Relaxed point defects in ZnMg3Te4 (I-42m)

Each is one defect in a periodic cell, named by the atoms that it adds and removes. Nearby atoms may have rearranged, and its site needn't be the most stable one. Unless it was free, the lattice is the bulk crystal's, which may come from another functional.

One Te vacancy (Mg24Te31Zn8), relaxed in HSE06:
63
Lattice="-12.7872 0 0 0 -12.7872 0 6.3936 6.3936 12.7671" pbc="T T T"
Zn 0.005 -6.45 0.009
Zn -6.422 -6.422 0.028
Zn -6.45 0.005 0.009
Mg -3.196 -9.571 0.065
Mg -9.571 -3.196 0.065
Mg -9.815 -9.815 0.433
Te -4.866 -11.239 1.56
Te -1.415 -8.055 1.607
Te -7.966 -7.966 1.587
Te -11.239 -4.866 1.56
Te -4.868 -4.868 1.587
Te -1.574 -1.574 1.575
Te -8.055 -1.415 1.607
Mg 0.435 -9.829 2.966
Mg -9.829 0.435 2.966
Mg -6.385 -9.572 3.226
Mg -9.572 -6.385 3.226
Mg -3.125 -6.436 3.173
Mg 0.069 -3.184 3.213
Mg -6.436 -3.125 3.173
Mg -3.184 0.069 3.213
Te 1.698 -1.504 4.727
Te -1.504 1.698 4.727
Te 1.665 -8.066 4.822
Te -4.696 -8.044 4.841
Te -8.044 -4.696 4.841
Te -1.632 -4.723 4.81
Te -4.723 -1.632 4.81
Te -8.066 1.665 4.822
Zn -3.103 -9.607 6.337
Zn -9.607 -3.103 6.337
Zn -9.568 -9.568 6.39
Mg -6.381 -6.381 6.366
Mg 0.006 -6.399 6.359
Zn -3.176 -3.176 6.37
Mg -6.399 0.006 6.359
Mg 0.01 0.01 6.372
Te -1.634 -8.036 7.949
Te -4.728 -4.728 7.917
Te 1.611 -4.677 7.906
Te -8.036 -1.634 7.949
Te -1.643 -1.643 7.947
Te -4.677 1.611 7.906
Te 1.662 1.662 7.948
Te -8.026 -8.026 7.953
Mg 3.137 -6.37 9.521
Mg -6.37 3.137 9.521
Mg -3.169 -6.344 9.571
Mg -6.344 -3.169 9.571
Mg -0.061 -3.21 9.646
Mg -3.21 -0.061 9.646
Mg 3.189 0.003 9.593
Mg 0.003 3.189 9.593
Te 4.817 -4.818 11.181
Te 1.545 -1.556 11.244
Te -1.556 1.545 11.244
Te 4.872 1.532 11.228
Te -4.818 4.817 11.181
Te 1.532 4.872 11.228
Te -1.663 -4.803 11.342
Te -4.803 -1.663 11.342
Zn 6.06 6.06 12.432
Mg 3.153 3.153 12.761
